Relaxed structures from a DFT study of gaseous Mo(iPrCp)2H2; name: dihydridobis(isopropylcyclopentadienyl)molybdenum

They can include metastable forms and fragments. An ion may have rearranged or come apart. Learned potentials proposed many of the starting structures.

The neutral form of Mo(iPrCp)2H2 (16 C, 24 H and 1 Mo atoms, singlet), relaxed in ωB97X-D3(BJ):
41
pbc="F F F"
Mo 0.738 0.585 -0.717
C 2.535 -0.514 0.11
C 2.052 0.291 1.186
C 1.656 -0.199 2.564
C 1.152 -1.644 2.553
C 0.654 0.728 3.256
C 2.14 1.652 0.771
C 2.685 1.714 -0.545
C 2.937 0.364 -0.95
H 2.631 -1.597 0.117
H 2.592 -0.178 3.154
H 0.911 -1.972 3.577
H 0.245 -1.728 1.935
H 1.906 -2.339 2.152
H 0.429 0.358 4.269
H -0.284 0.774 2.682
H 1.042 1.752 3.357
H 1.842 2.512 1.365
H 2.914 2.621 -1.1
H 3.394 0.055 -1.889
C -0.178 -0.993 -2.047
C -1.278 -0.262 -1.502
C -2.425 -0.871 -0.727
C -3.117 0.131 0.198
C -3.424 -1.498 -1.711
C -1.161 1.087 -1.94
C 0 1.217 -2.758
C 0.603 -0.081 -2.832
H -0.012 -2.062 -1.928
H -1.998 -1.677 -0.107
H -2.393 0.602 0.878
H -3.614 0.927 -0.38
H -3.893 -0.371 0.798
H -2.937 -2.246 -2.355
H -4.247 -1.993 -1.17
H -3.862 -0.725 -2.364
H -1.843 1.894 -1.685
H 0.325 2.122 -3.267
H 1.485 -0.34 -3.415
H -0.027 1.927 -0.071
H -0.175 -0.023 0.534

The cation of Mo(iPrCp)2H2 (16 C, 24 H and 1 Mo atoms, charge +1, doublet), relaxed in ωB97X-D3(BJ):
41
pbc="F F F"
Mo 0.759 0.606 -0.74
C 2.576 -0.492 0.122
C 2.029 0.303 1.174
C 1.594 -0.186 2.539
C 1.042 -1.613 2.501
C 0.628 0.773 3.237
C 2.135 1.674 0.746
C 2.764 1.71 -0.529
C 3.032 0.37 -0.918
H 2.644 -1.579 0.117
H 2.53 -0.204 3.128
H 0.792 -1.947 3.519
H 0.122 -1.66 1.895
H 1.767 -2.332 2.092
H 0.403 0.406 4.249
H -0.324 0.847 2.686
H 1.046 1.785 3.343
H 1.833 2.544 1.326
H 2.985 2.607 -1.108
H 3.514 0.055 -1.843
C -0.175 -1.019 -2.061
C -1.248 -0.289 -1.468
C -2.387 -0.891 -0.676
C -3.068 0.111 0.257
C -3.393 -1.5 -1.667
C -1.139 1.064 -1.942
C -0.028 1.15 -2.827
C 0.57 -0.139 -2.9
H 0.027 -2.079 -1.904
H -1.962 -1.708 -0.07
H -2.358 0.559 0.968
H -3.549 0.924 -0.31
H -3.857 -0.391 0.835
H -2.918 -2.252 -2.316
H -4.215 -1.989 -1.122
H -3.829 -0.72 -2.311
H -1.824 1.875 -1.704
H 0.308 2.047 -3.348
H 1.44 -0.409 -3.498
H -0.078 1.834 -0.001
H -0.189 0.155 0.531

The anion of Mo(iPrCp)2H2 (16 C, 24 H and 1 Mo atoms, charge -1, doublet), relaxed in ωB97X-D3(BJ):
41
pbc="F F F"
Mo -0.732 0.245 -0.037
C -0.761 1.404 -2.318
C -0.063 2.105 -1.275
C 1.35 2.646 -1.386
C 2.348 1.552 -1.779
C 1.802 3.343 -0.1
C -1.051 2.444 -0.286
C -2.302 1.858 -0.675
C -2.108 1.26 -1.959
H -0.298 0.987 -3.214
H 1.347 3.405 -2.194
H 2.041 1.038 -2.704
H 3.356 1.973 -1.941
H 2.388 0.797 -0.978
H 1.165 4.211 0.133
H 2.842 3.701 -0.196
H 1.742 2.636 0.743
H -0.885 3.047 0.605
H -3.249 1.959 -0.148
H -2.859 0.699 -2.518
C -1.592 -1.912 0.19
C -0.247 -1.808 0.69
C 0.254 -2.14 2.08
C -0.794 -1.905 3.168
C 0.764 -3.59 2.124
C 0.609 -1.598 -0.451
C -0.2 -1.688 -1.631
C -1.533 -1.872 -1.242
H -2.482 -2.114 0.784
H 1.104 -1.466 2.278
H -0.369 -2.095 4.169
H -1.161 -0.87 3.115
H -1.656 -2.584 3.038
H 1.184 -3.839 3.116
H -0.061 -4.294 1.915
H 1.545 -3.759 1.365
H 1.697 -1.551 -0.421
H 0.15 -1.532 -2.652
H -2.397 -1.88 -1.909
H 0.54 0.688 1.007
H -1.428 0.499 1.494
